Relaxed structures: P21/c Co2Al9(001) on F-43m AlP(100)

4 cells of Co2Al9(001) on 10 of AlP(100), with [100] along [02-1]; the film is strained by −0.3% and −1.7% in the plane and +0.7% along its normal. The learned potential PET-MAD placed the film on the substrate, for up to three pairs of terminations. DFT then relaxed up to 6 Å on each side of the interface, with the rest of the substrate held and the rest of the film rigid, and the same atoms of each slab alone.

The strained slab of P21/c Co2Al9(001) alone (108 Al and 24 Co atoms), relaxed in r2SCAN+rVV10:
132
Lattice="-3.8633 11.59 0 -11.59 -3.8633 0 0 0 25.6" pbc="T T F"
Al -11.67 -1.937 7.223
Al -5.875 -0.005 7.223
Al -11.593 1.829 7.153
Al -5.798 3.76 7.153
Al -13.602 3.858 7.224
Al -7.807 5.79 7.223
Al -13.524 7.625 7.152
Al -7.729 9.555 7.153
Al -7.598 -1.905 7.251
Al -1.802 0.027 7.25
Al -9.688 0.104 7.303
Al -3.893 2.036 7.302
Al -9.53 3.89 7.251
Al -3.734 5.821 7.251
Al -11.62 5.899 7.303
Al -5.824 7.831 7.302
Al -7.711 1.896 7.742
Al -1.916 3.828 7.742
Al -9.644 7.692 7.742
Al -3.847 9.624 7.742
Co -9.646 -1.961 8.506
Co -3.851 -0.029 8.503
Co -11.578 3.834 8.504
Co -5.782 5.765 8.504
Al -11.333 -3.546 9.331
Al -5.538 -1.615 9.33
Al -10.027 2.137 9.334
Al -13.264 2.248 9.33
Al -4.232 4.069 9.334
Al -7.47 4.18 9.33
Al -11.959 7.932 9.334
Al -6.164 9.864 9.334
Al -7.988 -0.387 9.491
Al -11.245 -0.344 9.493
Al -2.193 1.544 9.491
Al -5.45 1.588 9.492
Al -9.92 5.409 9.491
Al -13.177 5.451 9.492
Al -4.125 7.34 9.491
Al -7.381 7.382 9.492
Co -7.745 1.911 10.169
Co -1.95 3.842 10.17
Co -9.677 7.707 10.169
Co -3.882 9.638 10.17
Al -9.712 -1.933 11.12
Al -3.917 -0.002 11.119
Al -11.644 3.861 11.119
Al -5.849 5.793 11.119
Al -7.016 -2.292 11.541
Al -1.221 -0.361 11.541
Al -8.948 3.503 11.541
Al -3.153 5.434 11.541
Al -9.449 0.822 11.579
Al -12.099 1.198 11.552
Al -3.654 2.754 11.579
Al -6.304 3.13 11.551
Al -11.381 6.617 11.579
Al -14.031 6.993 11.552
Al -5.586 8.549 11.579
Al -8.235 8.925 11.551
Al -6.752 0.478 11.878
Al -0.957 2.409 11.878
Al -8.684 6.273 11.878
Al -2.889 8.205 11.878
Co -10.667 2.437 12.945
Co -4.872 4.368 12.945
Co -12.599 8.232 12.945
Co -6.804 10.163 12.945
Al -11.043 -3.022 13.494
Al -8.535 -1.052 13.497
Al -5.248 -1.091 13.494
Al -2.74 0.88 13.497
Al -12.975 2.773 13.494
Al -10.467 4.743 13.497
Al -7.179 4.705 13.494
Al -4.672 6.675 13.497
Al -11.006 0.225 13.838
Al -8.402 2.209 13.802
Al -5.211 2.157 13.838
Al -2.607 4.141 13.802
Al -12.937 6.02 13.838
Al -10.334 8.004 13.802
Al -7.142 7.952 13.838
Al -4.538 9.936 13.802
Co -6.848 0.489 14.368
Co -1.053 2.42 14.368
Co -8.78 6.284 14.368
Co -2.985 8.215 14.368
Al -10.69 2.384 15.396
Al -4.895 4.316 15.396
Al -12.621 8.179 15.396
Al -6.826 10.111 15.396
Al -6.904 -1.491 15.693
Al -1.109 0.441 15.693
Al -8.835 4.304 15.693
Al -3.04 6.236 15.693
Al -10.747 -1.6 15.768
Al -8.914 0.344 15.764
Al -4.952 0.331 15.768
Al -3.119 2.276 15.764
Al -12.679 4.195 15.768
Al -10.846 6.139 15.764
Al -6.884 6.127 15.768
Al -5.051 8.071 15.764
Al -12.722 0.322 16.102
Al -6.927 2.253 16.102
Al -14.653 6.117 16.102
Al -8.858 8.048 16.102
Co -8.88 -1.662 17.171
Co -3.085 0.27 17.171
Co -10.812 4.133 17.171
Co -5.017 6.065 17.171
Al -11.943 2.271 17.969
Al -9.053 2.786 17.963
Al -6.148 4.202 17.969
Al -3.258 4.718 17.963
Al -13.875 8.066 17.969
Al -10.984 8.581 17.963
Al -8.08 9.997 17.969
Al -5.189 10.513 17.963
Al -7.627 0.011 18.193
Al -1.832 1.942 18.193
Al -9.558 5.806 18.193
Al -3.763 7.737 18.193
Al -10.584 -0.497 18.269
Al -4.789 1.435 18.269
Al -12.516 5.298 18.269
Al -6.721 7.23 18.269
Co -12.717 0.202 18.401
Co -6.922 2.134 18.401
Co -14.649 5.997 18.401
Co -8.854 7.928 18.401
